Relaxed structures: Pm-3m YPt3(111) on P63/mmc Mg(0001)

4 cells of YPt3(111) on 13 of Mg(0001), with [1-10] along [7-5-20]; the film is strained by −2.0% and −2.0% in the plane and +1.7% along its normal. The learned potential PET-MAD placed the film on the substrate, for up to three pairs of terminations. DFT then relaxed up to 6 Å on each side of the interface, with the rest of the substrate held and the rest of the film rigid, and the same atoms of each slab alone.

The interface (65 Mg, 60 Pt and 20 Y atoms), relaxed in r2SCAN+rVV10:
145
Lattice="-3.1418 10.8834 0 -7.8544 -8.1625 0 0 0 35.84" pbc="T T F"
Mg -7.854 -4.534 6.586
Mg -4.713 -4.534 6.586
Mg -9.425 -1.814 6.586
Mg -6.283 -1.814 6.586
Mg -3.142 -1.814 6.586
Mg -7.854 0.907 6.586
Mg -4.713 0.907 6.586
Mg -1.571 0.907 6.586
Mg -9.425 3.628 6.586
Mg -6.283 3.628 6.586
Mg -3.142 3.628 6.586
Mg -4.713 6.349 6.586
Mg -3.142 9.07 6.586
Mg -7.853 -6.35 9.203
Mg -6.282 -3.629 9.203
Mg -7.853 -0.908 9.203
Mg -4.711 -0.908 9.203
Mg -1.57 -0.908 9.203
Mg -9.424 1.813 9.203
Mg -6.282 1.813 9.203
Mg -3.14 1.813 9.203
Mg -7.853 4.534 9.203
Mg -4.711 4.534 9.203
Mg -1.57 4.534 9.203
Mg -6.282 7.254 9.203
Mg -3.14 7.254 9.203
Mg -7.854 -4.535 11.8
Mg -4.713 -4.535 11.8
Mg -9.425 -1.814 11.8
Mg -6.284 -1.814 11.8
Mg -3.142 -1.814 11.8
Mg -7.854 0.907 11.8
Mg -4.713 0.907 11.8
Mg -1.571 0.907 11.8
Mg -9.425 3.628 11.8
Mg -6.284 3.628 11.8
Mg -3.142 3.628 11.8
Mg -4.713 6.349 11.8
Mg -3.142 9.069 11.8
Mg -7.839 -6.297 14.299
Mg -1.55 -0.953 14.293
Mg -7.865 -0.907 14.314
Mg -3.209 1.81 14.3
Mg -4.742 4.521 14.337
Mg -7.871 4.56 14.341
Mg -6.272 7.246 14.338
Mg -6.327 -3.652 14.428
Mg -4.681 -0.954 14.441
Mg -6.252 1.796 14.44
Mg -9.415 1.876 14.448
Mg -1.649 4.534 14.442
Mg -3.159 7.298 14.431
Mg -1.573 0.892 16.512
Mg -4.53 -4.432 16.919
Mg -6.455 -1.912 16.927
Mg -9.422 -1.626 16.929
Mg -7.692 0.798 16.929
Mg -6.481 3.72 16.919
Mg -4.711 6.122 16.92
Mg -2.66 -1.98 17.115
Mg -3.523 3.279 17.123
Mg -9.535 4.113 17.12
Mg -8.326 -4.381 17.26
Mg -4.621 0.413 17.262
Mg -2.767 9.385 17.266
Pt -5.054 4.324 19.109
Pt -7.864 4.915 19.11
Pt -5.949 7.056 19.101
Pt -8.215 -2.478 19.163
Pt -6.336 -0.446 19.173
Pt -9.031 0.168 19.178
Pt -7.369 -5.337 19.413
Pt -3.592 -1.114 19.36
Pt -4.282 1.716 19.415
Pt -9.825 2.877 19.363
Pt -2.31 3.647 19.366
Pt -4.08 9.031 19.414
Y -5.513 -3.202 19.631
Y -1.578 0.896 19.572
Y -7.058 2.257 19.629
Y -3.157 6.354 19.63
Y -6.287 5.435 21.679
Y -8.62 -4.082 21.771
Y -4.734 0.008 21.772
Y -10.221 1.329 21.772
Pt -7.845 -6.824 21.87
Pt -5.881 -4.791 21.881
Pt -3.918 -2.724 21.865
Pt -6.691 -2.028 21.856
Pt -9.405 -1.372 21.855
Pt -1.987 -0.694 21.872
Pt -7.48 0.651 21.856
Pt -2.75 2.05 21.872
Pt -5.49 2.735 21.88
Pt -8.264 3.401 21.866
Pt -3.54 4.739 21.867
Pt -4.349 7.473 21.88
Y -6.287 -6.353 24.243
Pt -4.323 -4.312 24.243
Pt -7.072 -3.632 24.243
Y -2.36 -2.272 24.243
Pt -5.109 -1.592 24.243
Y -7.858 -0.911 24.243
Pt -0.396 -0.231 24.243
Pt -3.145 0.449 24.243
Pt -5.894 1.129 24.243
Pt -8.643 1.809 24.243
Pt -1.181 2.49 24.243
Y -3.931 3.17 24.243
Pt -6.68 3.85 24.243
Pt -1.967 5.21 24.243
Pt -4.716 5.891 24.243
Pt -2.752 7.931 24.243
Pt -7.478 -5.204 26.632
Y -5.501 -3.176 26.61
Pt -8.255 -2.514 26.633
Pt -3.551 -1.123 26.632
Pt -6.269 -0.449 26.632
Pt -9.049 0.238 26.632
Y -1.573 0.905 26.61
Pt -4.328 1.567 26.633
Y -7.071 2.266 26.61
Pt -9.826 2.927 26.633
Pt -2.342 3.632 26.632
Pt -5.122 4.319 26.632
Pt -7.84 4.992 26.632
Y -3.144 6.347 26.61
Pt -5.899 7.009 26.633
Pt -3.913 9.074 26.632
Pt -7.869 -6.805 28.965
Pt -5.893 -4.748 28.963
Pt -3.942 -2.724 28.965
Pt -6.673 -2.049 28.964
Pt -9.44 -1.363 28.965
Pt -1.966 -0.667 28.963
Pt -7.464 0.694 28.963
Pt -2.746 2.032 28.964
Pt -5.513 2.718 28.965
Pt -8.244 3.393 28.964
Pt -3.537 4.775 28.963
Pt -4.317 7.474 28.964
Y -8.647 -4.08 29.279
Y -4.72 0.001 29.279
Y -10.218 1.361 29.279
Y -6.291 5.442 29.279

The strained slab of Pm-3m YPt3(111) alone (60 Pt and 20 Y atoms), relaxed in r2SCAN+rVV10:
80
Lattice="-3.1418 10.8834 0 -7.8544 -8.1625 0 0 0 24" pbc="T T F"
Y -5.503 -3.174 7.018
Y -1.576 0.908 7.018
Y -7.074 2.268 7.018
Y -3.147 6.349 7.018
Pt -7.476 -5.205 7.285
Pt -8.256 -2.507 7.285
Pt -3.548 -1.124 7.285
Pt -6.277 -0.449 7.285
Pt -9.046 0.237 7.285
Pt -4.329 1.574 7.285
Pt -9.827 2.935 7.285
Pt -2.35 3.633 7.285
Pt -5.119 4.318 7.285
Pt -7.848 4.993 7.285
Pt -5.899 7.016 7.285
Pt -3.921 9.074 7.285
Pt -7.879 -6.811 9.604
Pt -5.895 -4.754 9.599
Y -8.647 -4.086 9.619
Pt -3.952 -2.729 9.604
Pt -6.669 -2.057 9.604
Pt -9.45 -1.369 9.604
Pt -1.967 -0.673 9.599
Y -4.72 -0.005 9.619
Pt -7.465 0.688 9.599
Y -10.218 1.356 9.619
Pt -2.742 2.024 9.604
Pt -5.523 2.712 9.604
Pt -8.24 3.385 9.604
Pt -3.538 4.769 9.599
Y -6.29 5.437 9.619
Pt -4.313 7.466 9.604
Y -6.293 -6.363 12.001
Pt -4.33 -4.322 12.001
Pt -7.079 -3.642 12.001
Y -2.366 -2.282 12.001
Pt -5.115 -1.602 12.001
Y -7.864 -0.921 12.001
Pt -0.402 -0.241 12.001
Pt -3.151 0.439 12.001
Pt -5.9 1.119 12.001
Pt -8.65 1.799 12.001
Pt -1.188 2.48 12.001
Y -3.937 3.16 12.001
Pt -6.686 3.84 12.001
Pt -1.973 5.2 12.001
Pt -4.722 5.881 12.001
Pt -2.759 7.921 12.001
Pt -7.485 -5.214 14.39
Y -5.507 -3.186 14.368
Pt -8.261 -2.524 14.39
Pt -3.557 -1.133 14.39
Pt -6.276 -0.459 14.39
Pt -9.056 0.228 14.39
Y -1.58 0.895 14.368
Pt -4.334 1.557 14.39
Y -7.078 2.256 14.368
Pt -9.832 2.917 14.39
Pt -2.348 3.622 14.39
Pt -5.128 4.309 14.39
Pt -7.846 4.983 14.39
Y -3.151 6.337 14.368
Pt -5.905 6.999 14.39
Pt -3.919 9.064 14.39
Pt -7.875 -6.815 16.723
Pt -5.899 -4.758 16.721
Pt -3.948 -2.734 16.723
Pt -6.679 -2.059 16.722
Pt -9.446 -1.373 16.723
Pt -1.972 -0.677 16.721
Pt -7.47 0.684 16.721
Pt -2.752 2.022 16.722
Pt -5.519 2.708 16.723
Pt -8.25 3.383 16.722
Pt -3.543 4.765 16.721
Pt -4.323 7.464 16.722
Y -8.653 -4.09 17.037
Y -4.726 -0.009 17.037
Y -10.224 1.351 17.037
Y -6.297 5.433 17.037
